Relaxed structures from a DFT study of an adatom of Cl on free-standing monolayer antimonene (buckled honeycomb)

They can include metastable forms and reference structures, such as a clean host or a free molecule. Learned potentials proposed many of the starting structures, and made any amorphous part.

A slab (ClSb72, charge +2, net moment 1 μB), relaxed in r2SCAN+rVV10:
73
Lattice="24.4254 0 0 -12.2127 21.153 0 0 0 18" pbc="T T F"
Sb -2.033 3.884 7.392
Sb -11.905 20.978 7.418
Sb 7.836 20.976 7.393
Sb 2.095 3.56 7.646
Sb 10.18 17.561 7.645
Sb 18.266 3.559 7.653
Sb -4.094 7.146 7.799
Sb 4.091 7.084 7.841
Sb 0.015 7.15 7.766
Sb 8.126 14.072 7.839
Sb -10.113 17.574 7.843
Sb 6.032 17.571 7.769
Sb -8.062 21.13 7.847
Sb 3.981 21.131 7.804
Sb 6.144 3.524 7.894
Sb 14.217 3.526 7.9
Sb 8.156 7.051 7.925
Sb 16.27 7.082 7.896
Sb 2.026 10.616 7.92
Sb 6.102 10.581 7.905
Sb 10.185 10.567 7.922
Sb 4.035 14.096 7.921
Sb 12.235 14.073 7.888
Sb 10.181 3.518 7.985
Sb 12.215 7.052 7.95
Sb -6.113 10.614 7.996
Sb -2.049 10.634 7.955
Sb 14.259 10.581 7.978
Sb -8.125 14.099 8.017
Sb -0.027 14.123 8.017
Sb -6.083 17.618 8.029
Sb 1.984 17.618 7.96
Sb -4.057 21.146 8.024
Sb -0.031 21.147 8.004
Sb -4.08 14.123 8.064
Sb -2.053 17.633 8.068
Sb 22.39 1.178 8.247
Sb 0 4.683 9.236
Sb 8.162 18.813 9.237
Sb 1.994 1.199 9.276
Sb 18.361 1.179 9.254
Sb 20.374 4.668 9.251
Sb 12.173 18.827 9.274
Sb 4.036 4.693 9.426
Sb 10.169 15.31 9.422
Sb 16.341 4.67 9.45
Sb -2.02 8.202 9.475
Sb 2.044 8.213 9.482
Sb 6.106 8.219 9.532
Sb 18.334 8.2 9.545
Sb 8.149 11.755 9.53
Sb 6.126 15.277 9.483
Sb 4.104 18.804 9.48
Sb 6.083 1.198 9.574
Sb 14.283 1.179 9.552
Sb 8.136 4.708 9.583
Sb 12.241 4.698 9.595
Sb 10.184 8.223 9.577
Sb 14.266 8.205 9.59
Sb 0.015 11.737 9.61
Sb 4.085 11.744 9.558
Sb 12.205 11.753 9.576
Sb 2.058 15.273 9.613
Sb 14.219 15.286 9.567
Sb -8.176 18.823 9.552
Sb 10.186 1.185 9.66
Sb -4.06 11.736 9.656
Sb 16.28 11.741 9.651
Sb -6.117 15.28 9.693
Sb -2.025 15.272 9.702
Sb -4.078 18.812 9.698
Sb 0.022 18.803 9.663
Cl 22.378 1.185 10.608

A slab (ClSb72, charge +1), relaxed in r2SCAN+rVV10:
73
Lattice="24.4254 0 0 -12.2127 21.153 0 0 0 18" pbc="T T F"
Sb -2.029 3.878 7.4
Sb -11.903 20.977 7.418
Sb 7.843 20.976 7.39
Sb 2.087 3.555 7.65
Sb 18.272 3.557 7.605
Sb 10.181 17.569 7.645
Sb 14.216 3.52 7.805
Sb -4.079 7.144 7.792
Sb 0.014 7.141 7.81
Sb 16.276 7.087 7.817
Sb 8.121 14.082 7.849
Sb -10.106 17.574 7.825
Sb 6.039 17.571 7.79
Sb -8.06 21.118 7.821
Sb 3.989 21.118 7.769
Sb 6.132 3.517 7.85
Sb 10.172 3.51 7.893
Sb 4.077 7.082 7.855
Sb 8.139 7.055 7.87
Sb 12.208 7.057 7.851
Sb 6.091 10.586 7.919
Sb 10.176 10.579 7.872
Sb 14.262 10.592 7.909
Sb 12.236 14.085 7.857
Sb -0.027 21.127 7.947
Sb -6.096 10.615 7.973
Sb -2.036 10.624 8.004
Sb 2.024 10.609 7.983
Sb -8.11 14.1 7.991
Sb 4.037 14.094 7.973
Sb -6.071 17.606 8.017
Sb 1.995 17.603 7.98
Sb -4.054 21.127 7.974
Sb -4.061 14.112 8.087
Sb -0.016 14.109 8.077
Sb -2.041 17.612 8.073
Sb 22.39 1.177 8.245
Sb 18.345 1.195 9.215
Sb 20.351 4.666 9.227
Sb 8.166 18.826 9.238
Sb 2.003 1.194 9.261
Sb -0.006 4.666 9.251
Sb 12.18 18.824 9.26
Sb 4.04 4.684 9.407
Sb 16.313 4.682 9.358
Sb 10.175 15.316 9.405
Sb 6.09 1.198 9.517
Sb 14.269 1.199 9.469
Sb 8.136 4.71 9.5
Sb 12.226 4.709 9.476
Sb -2.04 8.189 9.499
Sb 2.042 8.2 9.518
Sb 6.11 8.214 9.512
Sb 10.18 8.225 9.489
Sb 14.246 8.209 9.486
Sb 18.308 8.195 9.492
Sb 8.154 11.758 9.51
Sb 12.2 11.754 9.509
Sb 6.132 15.289 9.504
Sb 14.219 15.284 9.527
Sb -8.173 18.823 9.521
Sb 4.1 18.827 9.474
Sb 10.183 1.199 9.572
Sb 4.089 11.745 9.596
Sb 16.264 11.737 9.594
Sb 0.017 18.825 9.639
Sb -4.081 11.73 9.664
Sb 0.007 11.734 9.665
Sb -6.127 15.281 9.676
Sb -2.034 15.281 9.725
Sb 2.057 15.287 9.652
Sb -4.08 18.823 9.664
Cl 22.374 1.181 10.61

A slab (ClSb72, net moment 1 μB), relaxed in r2SCAN+rVV10:
73
Lattice="24.4254 0 0 -12.2127 21.153 0 0 0 18" pbc="T T F"
Sb -4.063 14.093 6.943
Sb -6.106 17.633 6.924
Sb -2 17.644 6.94
Sb 4.051 0.02 7.001
Sb 8.167 0.021 6.953
Sb 6.105 3.547 7.022
Sb -2.027 10.55 7.036
Sb 2.049 10.564 7.045
Sb 0.028 14.108 6.978
Sb 16.265 14.086 7.007
Sb 12.267 0.028 7.062
Sb 1.992 3.537 7.14
Sb 10.207 3.552 7.074
Sb 4.069 7.053 7.079
Sb 8.159 7.067 7.082
Sb 18.313 10.538 7.076
Sb 6.123 10.588 7.088
Sb 10.185 10.582 7.121
Sb 14.25 10.554 7.118
Sb 4.101 14.114 7.089
Sb 12.194 14.109 7.11
Sb 14.21 17.635 7.051
Sb 2.084 17.654 7.07
Sb 24.369 0.018 7.171
Sb -0.012 7.01 7.153
Sb 12.24 7.044 7.171
Sb 20.347 6.999 7.187
Sb 8.146 14.128 7.171
Sb 4.03 21.123 7.17
Sb 14.305 3.549 7.271
Sb 16.305 6.997 7.266
Sb 6.151 17.658 7.274
Sb 10.133 17.669 7.257
Sb 22.333 3.494 7.421
Sb 20.294 0.051 7.582
Sb 18.338 3.455 7.584
Sb -4.06 18.804 8.541
Sb 6.128 1.167 8.596
Sb 10.168 1.168 8.64
Sb -4.055 11.781 8.621
Sb 0.006 11.774 8.629
Sb -6.087 15.292 8.559
Sb -2.032 15.291 8.558
Sb -8.11 18.803 8.59
Sb -0.004 18.803 8.635
Sb 2.065 1.159 8.712
Sb 4.092 4.697 8.692
Sb 8.135 4.696 8.67
Sb 2.046 8.241 8.706
Sb 6.109 8.229 8.695
Sb 10.172 8.232 8.74
Sb -2.03 8.254 8.738
Sb 4.063 11.748 8.687
Sb 8.143 11.745 8.743
Sb 12.226 11.76 8.732
Sb 16.303 11.775 8.683
Sb 2.023 15.275 8.66
Sb 14.276 15.285 8.669
Sb 14.256 1.142 8.806
Sb 12.18 4.695 8.793
Sb 14.25 8.249 8.803
Sb 18.355 8.26 8.798
Sb 6.085 15.248 8.801
Sb 10.2 15.265 8.797
Sb 4.046 18.821 8.812
Sb 12.261 18.814 8.776
Sb 0.047 4.723 8.863
Sb 22.501 1.142 9.039
Sb 16.234 4.739 9.017
Sb 20.387 4.814 9.046
Sb 8.148 18.738 9.015
Sb 18.363 1.204 9.362
Cl 19.932 2.103 11.076

A slab (ClSb72, net moment 1 μB), relaxed in r2SCAN+rVV10:
73
Lattice="24.4254 0 0 -12.2127 21.153 0 0 0 18" pbc="T T F"
Sb -2.035 10.576 6.981
Sb 2.041 10.584 7.006
Sb 18.312 10.583 7.001
Sb -8.162 14.136 7.022
Sb -4.075 14.129 6.963
Sb 0.005 14.129 6.969
Sb 4.09 14.136 7.033
Sb -6.124 17.679 7.047
Sb -2.034 17.674 7.016
Sb 8.13 0.043 7.104
Sb 12.225 0.043 7.11
Sb -2.037 3.628 7.131
Sb 10.177 3.556 7.139
Sb 0.001 7.037 7.082
Sb 20.352 7.036 7.082
Sb 4.081 7.061 7.108
Sb 8.146 7.071 7.126
Sb 12.207 7.07 7.127
Sb 16.272 7.06 7.109
Sb 6.123 10.603 7.07
Sb 10.176 10.607 7.113
Sb 14.23 10.602 7.065
Sb 8.166 14.155 7.138
Sb 12.185 14.155 7.133
Sb -10.213 17.694 7.134
Sb 2.053 17.679 7.059
Sb 6.139 17.694 7.146
Sb 4.024 0.049 7.222
Sb 16.329 0.048 7.235
Sb 6.095 3.55 7.172
Sb 14.259 3.548 7.179
Sb 2.035 3.511 7.25
Sb 18.317 3.51 7.257
Sb 10.175 17.717 7.373
Sb 20.423 0.063 7.537
Sb 24.354 0.062 7.531
Sb -4.066 11.778 8.59
Sb -0.007 11.777 8.593
Sb 4.055 11.777 8.648
Sb 16.298 11.779 8.64
Sb -6.095 15.29 8.615
Sb -2.037 15.29 8.59
Sb 2.022 15.289 8.625
Sb 10.175 1.189 8.734
Sb -2.036 8.258 8.661
Sb 2.031 8.269 8.681
Sb 6.104 8.271 8.719
Sb 10.176 8.26 8.741
Sb 14.249 8.273 8.718
Sb 18.322 8.271 8.68
Sb 8.131 11.78 8.724
Sb 12.223 11.78 8.72
Sb 6.085 15.303 8.714
Sb 14.269 15.304 8.704
Sb -8.13 18.79 8.749
Sb -4.065 18.809 8.67
Sb -0.009 18.809 8.677
Sb 6.125 1.191 8.782
Sb 14.227 1.192 8.792
Sb -0.033 4.732 8.794
Sb 8.147 4.732 8.766
Sb 12.205 4.732 8.769
Sb 20.387 4.734 8.796
Sb 4.082 4.759 8.798
Sb 16.271 4.761 8.804
Sb 10.178 15.262 8.838
Sb 4.058 18.79 8.763
Sb 2.096 1.227 8.973
Sb 18.258 1.229 8.983
Sb 8.062 18.755 8.994
Sb 12.294 18.754 8.987
Sb 22.391 1.155 9.314
Cl 10.181 20.511 11.037

A slab (ClSb72, charge +1), relaxed in HSE06:
73
Lattice="24.4802 0 0 -12.2401 21.2005 0 0 0 18" pbc="T T F"
Sb -2.043 3.872 7.391
Sb -11.95 21.032 7.386
Sb 7.864 21.032 7.395
Sb 2.082 3.56 7.582
Sb 18.313 3.559 7.591
Sb 10.197 17.617 7.584
Sb -4.092 7.149 7.731
Sb 0.008 7.15 7.729
Sb -10.136 17.618 7.725
Sb 6.051 17.619 7.736
Sb -8.085 21.168 7.726
Sb 4.002 21.168 7.739
Sb 6.146 3.525 7.754
Sb 10.199 3.516 7.818
Sb 14.252 3.524 7.762
Sb 4.084 7.095 7.754
Sb 8.16 7.068 7.773
Sb 12.237 7.067 7.775
Sb 16.313 7.094 7.757
Sb 6.103 10.609 7.814
Sb 10.198 10.599 7.772
Sb 14.293 10.608 7.812
Sb 8.136 14.115 7.755
Sb 12.259 14.115 7.751
Sb -6.111 10.631 7.876
Sb -2.042 10.642 7.904
Sb 2.027 10.632 7.877
Sb -8.129 14.127 7.873
Sb 4.045 14.128 7.881
Sb -6.085 17.647 7.902
Sb 2.003 17.648 7.912
Sb -4.059 21.176 7.879
Sb -0.023 21.176 7.885
Sb -4.069 14.141 7.972
Sb -0.014 14.142 7.975
Sb -2.041 17.654 7.976
Sb 22.439 1.178 8.259
Sb 2.027 1.196 9.187
Sb 18.371 1.197 9.198
Sb 0.009 4.692 9.189
Sb 20.389 4.692 9.194
Sb 8.182 18.846 9.194
Sb 12.218 18.846 9.187
Sb 4.056 4.699 9.303
Sb 16.34 4.7 9.311
Sb 10.199 15.336 9.303
Sb 6.104 1.198 9.406
Sb 14.291 1.199 9.416
Sb 8.15 4.721 9.397
Sb 12.245 4.722 9.401
Sb -2.042 8.216 9.407
Sb 2.049 8.224 9.406
Sb 6.122 8.234 9.395
Sb 10.198 8.246 9.385
Sb 14.274 8.235 9.396
Sb 18.347 8.225 9.408
Sb 8.17 11.78 9.395
Sb 12.227 11.781 9.393
Sb 6.143 15.312 9.41
Sb 14.255 15.313 9.402
Sb -8.188 18.86 9.402
Sb 4.104 18.86 9.415
Sb 10.197 1.199 9.484
Sb -4.091 11.761 9.545
Sb 0.006 11.76 9.547
Sb 4.096 11.767 9.48
Sb 16.3 11.769 9.476
Sb -6.142 15.313 9.543
Sb -4.095 18.861 9.547
Sb -2.043 15.311 9.606
Sb 2.057 15.312 9.551
Sb 0.008 18.861 9.553
Cl 22.444 1.178 10.614

A slab (ClSb72, net moment 1 μB), relaxed in HSE06:
73
Lattice="24.4802 0 0 -12.2401 21.2005 0 0 0 18" pbc="T T F"
Sb -2.047 10.588 6.996
Sb 2.047 10.591 7.023
Sb 18.342 10.589 7.039
Sb -4.093 14.133 6.995
Sb 0.007 14.138 7.016
Sb -2.043 17.678 7.023
Sb 8.158 0.012 7.068
Sb 12.259 0.007 7.114
Sb 6.118 3.532 7.093
Sb 10.21 3.539 7.087
Sb 0.004 7.044 7.06
Sb 16.317 7.049 7.113
Sb 20.389 7.038 7.086
Sb 4.087 7.058 7.069
Sb 8.169 7.073 7.085
Sb 12.244 7.068 7.107
Sb 6.135 10.613 7.11
Sb 14.264 10.605 7.11
Sb 4.091 14.136 7.137
Sb 16.29 14.138 7.082
Sb -6.136 17.682 7.057
Sb 2.048 17.675 7.14
Sb 4.056 0.008 7.162
Sb 2.034 3.508 7.164
Sb 14.299 3.522 7.159
Sb 18.365 3.492 7.242
Sb 22.447 3.505 7.194
Sb 10.2 10.621 7.153
Sb 12.208 14.158 7.234
Sb 14.26 17.689 7.19
Sb 8.17 14.171 7.276
Sb 6.007 17.603 7.322
Sb 4.116 21.19 7.283
Sb 20.441 0.045 7.448
Sb 10.26 17.681 7.442
Sb 12.214 21.185 7.386
Sb -2.036 8.259 8.641
Sb -4.077 11.781 8.606
Sb -0.012 11.77 8.606
Sb -6.106 15.308 8.638
Sb -2.053 15.305 8.605
Sb -4.075 18.839 8.649
Sb 6.142 1.183 8.71
Sb 10.192 1.18 8.689
Sb 0.01 4.746 8.744
Sb 4.095 4.727 8.71
Sb 8.165 4.715 8.688
Sb 12.231 4.716 8.719
Sb 6.118 8.237 8.687
Sb 10.199 8.236 8.716
Sb 14.283 8.247 8.713
Sb 2.037 8.252 8.651
Sb 18.367 8.259 8.683
Sb 4.048 11.744 8.691
Sb 16.335 11.777 8.68
Sb 2.003 15.289 8.699
Sb -8.124 18.835 8.741
Sb -0.046 18.834 8.693
Sb 2.093 1.207 8.848
Sb 14.249 1.181 8.788
Sb 16.309 4.734 8.779
Sb 20.42 4.74 8.776
Sb 8.148 11.75 8.781
Sb 12.254 11.758 8.773
Sb 14.315 15.314 8.769
Sb 6.062 15.243 8.877
Sb 10.212 15.261 8.95
Sb 3.991 18.827 8.881
Sb 18.322 1.212 8.957
Sb 22.481 1.281 8.997
Sb 12.351 18.825 8.992
Sb 8.23 18.883 9.031
Cl 9.532 19.653 11.005

A slab (ClSb72, charge -1), relaxed in r2SCAN+rVV10:
73
Lattice="24.4254 0 0 -12.2127 21.153 0 0 0 18" pbc="T T F"
Sb 8.141 0.026 7.034
Sb -4.068 14.081 6.976
Sb 0.025 14.088 7.038
Sb 16.263 14.09 7.023
Sb -6.123 17.639 6.978
Sb -2.017 17.637 6.98
Sb 4.029 0.037 7.101
Sb 12.255 0.034 7.09
Sb 6.089 3.541 7.141
Sb 10.192 3.541 7.13
Sb -2.021 10.521 7.096
Sb 18.313 10.521 7.083
Sb 2.043 10.554 7.145
Sb 14.244 10.555 7.12
Sb 4.093 14.108 7.141
Sb 12.191 14.11 7.127
Sb 2.088 17.645 7.095
Sb 14.197 17.649 7.094
Sb 16.373 0.051 7.244
Sb 20.358 6.948 7.247
Sb 4.058 7.043 7.21
Sb 12.225 7.044 7.188
Sb 8.14 7.057 7.166
Sb 6.111 10.574 7.172
Sb 10.171 10.574 7.16
Sb 8.142 14.118 7.199
Sb 24.339 0.052 7.256
Sb 1.981 3.541 7.285
Sb 14.304 3.541 7.264
Sb -0.011 6.995 7.283
Sb 16.3 6.995 7.262
Sb 6.149 17.668 7.274
Sb 10.138 17.669 7.274
Sb 20.356 0.071 7.602
Sb 18.382 3.49 7.597
Sb 22.331 3.491 7.606
Sb -4.072 11.764 8.642
Sb -6.096 15.281 8.586
Sb -2.046 15.283 8.593
Sb -8.129 18.794 8.65
Sb -4.07 18.79 8.592
Sb -0.011 18.797 8.647
Sb 6.116 1.152 8.699
Sb 10.172 1.153 8.69
Sb -0.016 11.769 8.7
Sb 12.228 11.758 8.742
Sb 16.301 11.768 8.68
Sb 2.013 15.283 8.699
Sb 14.273 15.28 8.686
Sb 2.034 1.139 8.818
Sb 14.252 1.142 8.801
Sb 4.092 4.69 8.823
Sb 8.145 4.687 8.754
Sb 12.196 4.692 8.804
Sb -2.068 8.241 8.811
Sb 2.037 8.248 8.824
Sb 6.112 8.228 8.796
Sb 10.178 8.228 8.783
Sb 14.249 8.248 8.799
Sb 18.35 8.242 8.799
Sb 8.146 11.75 8.789
Sb 4.061 11.76 8.762
Sb 6.091 15.268 8.815
Sb 10.198 15.266 8.81
Sb 4.043 18.824 8.806
Sb 12.243 18.821 8.811
Sb 0.049 4.729 9.019
Sb 16.234 4.73 9
Sb 8.142 18.746 9.01
Sb 18.259 1.142 9.22
Sb 22.447 1.141 9.228
Sb 20.353 4.769 9.223
Cl 20.35 2.352 11.024

A slab (ClSb72, charge -1), relaxed in HSE06:
73
Lattice="24.4802 0 0 -12.2401 21.2005 0 0 0 18" pbc="T T F"
Sb -4.084 14.108 6.945
Sb -6.144 17.678 6.945
Sb -2.019 17.681 6.939
Sb 8.161 0.033 7.006
Sb 0.027 14.12 6.999
Sb 16.289 14.116 7.028
Sb 4.029 0.039 7.083
Sb 12.29 0.044 7.094
Sb 6.105 3.557 7.136
Sb -2.034 10.538 7.082
Sb 18.345 10.537 7.106
Sb 2.051 10.576 7.129
Sb 4.11 14.14 7.139
Sb 2.1 17.693 7.087
Sb 14.218 17.687 7.099
Sb 10.22 3.558 7.154
Sb 4.071 7.062 7.211
Sb 8.164 7.078 7.203
Sb 6.131 10.598 7.195
Sb 10.195 10.597 7.219
Sb 14.268 10.574 7.176
Sb 8.162 14.147 7.238
Sb 12.212 14.136 7.169
Sb 16.419 0.06 7.297
Sb 24.378 0.056 7.287
Sb 1.982 3.549 7.284
Sb 14.335 3.553 7.317
Sb -0.017 7.01 7.283
Sb 16.33 7.012 7.323
Sb 20.395 6.953 7.292
Sb 12.252 7.062 7.253
Sb 6.163 17.709 7.304
Sb 10.157 17.706 7.31
Sb 20.398 0.072 7.649
Sb 22.373 3.497 7.641
Sb 18.419 3.499 7.654
Sb -6.105 15.321 8.549
Sb -2.051 15.319 8.536
Sb -4.08 18.831 8.538
Sb -4.077 11.8 8.619
Sb -8.142 18.838 8.617
Sb -0.018 18.834 8.614
Sb 10.188 1.148 8.673
Sb 6.128 1.151 8.662
Sb -0.019 11.801 8.656
Sb 4.059 11.788 8.748
Sb 16.342 11.803 8.694
Sb 2.009 15.317 8.662
Sb 14.31 15.321 8.689
Sb 2.045 1.144 8.806
Sb 14.274 1.138 8.825
Sb 4.098 4.7 8.807
Sb 8.155 4.691 8.76
Sb 12.216 4.696 8.842
Sb 6.116 8.245 8.804
Sb 10.194 8.245 8.829
Sb -2.067 8.268 8.807
Sb 2.038 8.269 8.803
Sb 18.393 8.268 8.831
Sb 8.154 11.777 8.82
Sb 12.255 11.789 8.787
Sb 6.094 15.3 8.825
Sb 10.218 15.302 8.84
Sb 4.043 18.859 8.818
Sb 12.275 18.863 8.822
Sb 14.28 8.269 8.852
Sb 0.055 4.744 9.013
Sb 16.267 4.741 9.046
Sb 8.158 18.784 9.035
Sb 18.308 1.148 9.267
Sb 22.494 1.149 9.258
Sb 20.402 4.773 9.262
Cl 20.403 2.356 11.061

A slab (ClSb72, charge -2, net moment 1 μB), relaxed in r2SCAN+rVV10:
73
Lattice="24.4254 0 0 -12.2127 21.153 0 0 0 18" pbc="T T F"
Sb -2.038 10.575 6.914
Sb -4.078 14.106 6.911
Sb -0.001 14.105 6.918
Sb 2.072 10.555 7.029
Sb 18.273 10.555 7.014
Sb -2.04 17.677 7.019
Sb 8.131 0.01 7.128
Sb 12.216 0.009 7.129
Sb 10.172 3.52 7.106
Sb 14.278 3.507 7.148
Sb 0.018 6.999 7.061
Sb 4.069 7.045 7.136
Sb 16.276 7.044 7.123
Sb 20.331 6.998 7.053
Sb 8.129 7.059 7.11
Sb 12.215 7.059 7.105
Sb 6.111 10.583 7.138
Sb 14.233 10.582 7.126
Sb 4.124 14.113 7.068
Sb 16.221 14.115 7.053
Sb -6.149 17.676 7.055
Sb 2.069 17.675 7.062
Sb 22.387 3.405 7.244
Sb 6.067 3.509 7.152
Sb 10.171 10.621 7.154
Sb 14.138 17.692 7.242
Sb 4.008 0.036 7.253
Sb 16.339 0.034 7.258
Sb 2.032 3.461 7.256
Sb 18.317 3.459 7.251
Sb 8.194 14.14 7.264
Sb 12.148 14.141 7.256
Sb 6.207 17.69 7.254
Sb 10.172 17.714 7.636
Sb 8.21 21.112 7.635
Sb 12.136 21.114 7.632
Sb -4.038 11.776 8.54
Sb -0.046 11.776 8.548
Sb -2.042 15.234 8.543
Sb -2.042 8.245 8.585
Sb -6.097 15.271 8.581
Sb 2.014 15.272 8.591
Sb 10.173 1.176 8.733
Sb 8.146 4.708 8.717
Sb 12.202 4.708 8.714
Sb 2.007 8.243 8.689
Sb 6.101 8.23 8.74
Sb 10.174 8.22 8.718
Sb 14.247 8.23 8.729
Sb 18.338 8.244 8.674
Sb 4.04 11.766 8.692
Sb 16.305 11.767 8.676
Sb -4.074 18.777 8.679
Sb -0.008 18.778 8.682
Sb 6.103 1.187 8.792
Sb 14.243 1.188 8.792
Sb -0.037 4.725 8.777
Sb 4.076 4.698 8.796
Sb 16.272 4.699 8.787
Sb 20.384 4.726 8.772
Sb 8.147 11.749 8.801
Sb 12.201 11.75 8.792
Sb 6.065 15.297 8.786
Sb 14.281 15.298 8.773
Sb -8.143 18.765 8.774
Sb 4.062 18.765 8.782
Sb 2.104 1.219 9.007
Sb 18.242 1.222 9.009
Sb 10.175 15.196 9.013
Sb 22.386 1.254 9.247
Sb 12.275 18.767 9.247
Sb 8.072 18.768 9.253
Cl 10.178 19.981 11.089

A slab (ClSb72, charge +1), relaxed in HSE06:
73
Lattice="24.4802 0 0 -12.2401 21.2005 0 0 0 18" pbc="T T F"
Sb 20.415 0.353 7.407
Sb 5.847 17.512 7.384
Sb 10.51 17.508 7.388
Sb 0.059 0.038 7.579
Sb 16.296 0.043 7.607
Sb 8.182 14.092 7.584
Sb 4.126 0.004 7.735
Sb -2.017 3.628 7.741
Sb 2.064 3.573 7.744
Sb 6.124 10.59 7.748
Sb 4.037 14.096 7.709
Sb 12.325 14.089 7.737
Sb -10.107 17.643 7.717
Sb 1.986 17.651 7.716
Sb 8.184 0 7.801
Sb 12.237 0.01 7.764
Sb 6.146 3.549 7.768
Sb 10.225 3.55 7.798
Sb 14.295 3.576 7.801
Sb 18.365 3.629 7.768
Sb 4.088 7.086 7.801
Sb 8.186 7.077 7.79
Sb 2.029 10.603 7.848
Sb 10.244 10.588 7.777
Sb -6.079 17.653 7.848
Sb -2.04 17.657 7.849
Sb -4.068 7.116 7.92
Sb 0.006 7.108 7.864
Sb 12.277 7.085 7.86
Sb 16.346 7.106 7.922
Sb -2.036 10.614 7.949
Sb 14.33 10.598 7.907
Sb -8.108 14.117 7.896
Sb -4.063 14.127 7.941
Sb -0.016 14.124 7.868
Sb -6.094 10.612 7.979
Sb 8.179 18.855 8.261
Sb 18.371 1.165 9.219
Sb 22.475 1.169 9.199
Sb 6.157 15.323 9.182
Sb 10.196 15.325 9.192
Sb 4.111 18.866 9.193
Sb 12.251 18.874 9.184
Sb 2.041 1.176 9.292
Sb 14.319 1.169 9.334
Sb 8.174 11.817 9.31
Sb 6.131 1.196 9.382
Sb 10.222 1.192 9.404
Sb 0.036 4.705 9.402
Sb 4.103 4.712 9.385
Sb 8.173 4.72 9.399
Sb 12.25 4.708 9.44
Sb 20.426 4.696 9.432
Sb 6.145 8.259 9.394
Sb 10.201 8.26 9.427
Sb 4.118 11.791 9.386
Sb 12.234 11.795 9.429
Sb 2.081 15.333 9.381
Sb 14.278 15.34 9.402
Sb -8.149 18.875 9.384
Sb 0.029 18.869 9.395
Sb 16.33 4.7 9.456
Sb -2.006 8.245 9.538
Sb 2.077 8.249 9.458
Sb 14.281 8.249 9.525
Sb 0.039 11.793 9.513
Sb -6.106 15.341 9.52
Sb -2.009 15.337 9.51
Sb -4.061 18.873 9.453
Sb 18.378 8.245 9.572
Sb -4.054 11.795 9.585
Sb 16.326 11.797 9.557
Cl 8.176 18.84 10.616

A slab (ClSb72, net moment 1 μB), relaxed in HSE06:
73
Lattice="24.4802 0 0 -12.2401 21.2005 0 0 0 18" pbc="T T F"
Sb 8.163 0.014 7.036
Sb -4.08 14.129 7.028
Sb 0.012 14.13 7.04
Sb -6.124 17.67 7.024
Sb -2.027 17.675 7.029
Sb 4.074 0.017 7.072
Sb 12.252 0.014 7.121
Sb 6.127 3.549 7.084
Sb 10.224 3.547 7.116
Sb 4.09 7.074 7.112
Sb 8.178 7.079 7.11
Sb -2.029 10.588 7.081
Sb 2.055 10.6 7.086
Sb 6.139 10.611 7.109
Sb 10.213 10.608 7.136
Sb 14.285 10.592 7.14
Sb 18.357 10.582 7.11
Sb 4.103 14.148 7.114
Sb 12.236 14.141 7.136
Sb 16.313 14.128 7.074
Sb 2.058 17.672 7.121
Sb 14.263 17.673 7.101
Sb -0.008 0.024 7.186
Sb 2.029 3.549 7.166
Sb 16.331 7.04 7.24
Sb -4.064 7.051 7.195
Sb 0.006 7.053 7.17
Sb 12.264 7.068 7.17
Sb 8.172 14.154 7.165
Sb 10.182 17.69 7.231
Sb 14.322 3.535 7.256
Sb 6.142 17.704 7.25
Sb 3.977 21.142 7.27
Sb 20.475 0.018 7.408
Sb 22.427 3.529 7.368
Sb 18.412 3.591 7.414
Sb -6.106 15.321 8.641
Sb -2.039 15.314 8.628
Sb -4.079 18.846 8.625
Sb 2.081 1.175 8.745
Sb 6.134 1.176 8.665
Sb 10.171 1.172 8.692
Sb 4.11 4.721 8.723
Sb 8.163 4.715 8.704
Sb 2.063 8.267 8.725
Sb 6.133 8.253 8.713
Sb 10.2 8.251 8.743
Sb -4.066 11.796 8.669
Sb 0.006 11.794 8.67
Sb 4.085 11.781 8.704
Sb 8.165 11.777 8.741
Sb 12.252 11.786 8.743
Sb 16.336 11.796 8.714
Sb 2.021 15.291 8.692
Sb 14.303 15.318 8.709
Sb -8.139 18.849 8.661
Sb -0.019 18.835 8.69
Sb 14.212 1.165 8.843
Sb 0.059 4.745 8.845
Sb 12.223 4.715 8.782
Sb -2.022 8.283 8.754
Sb 14.279 8.268 8.792
Sb 18.387 8.274 8.784
Sb 6.115 15.296 8.777
Sb 10.22 15.301 8.785
Sb 4.036 18.792 8.841
Sb 12.279 18.855 8.774
Sb 16.293 4.744 8.934
Sb 8.176 18.805 8.926
Sb 18.432 1.218 8.98
Sb 22.553 1.166 8.973
Sb 20.446 4.815 8.978
Cl 19.711 1.954 10.976
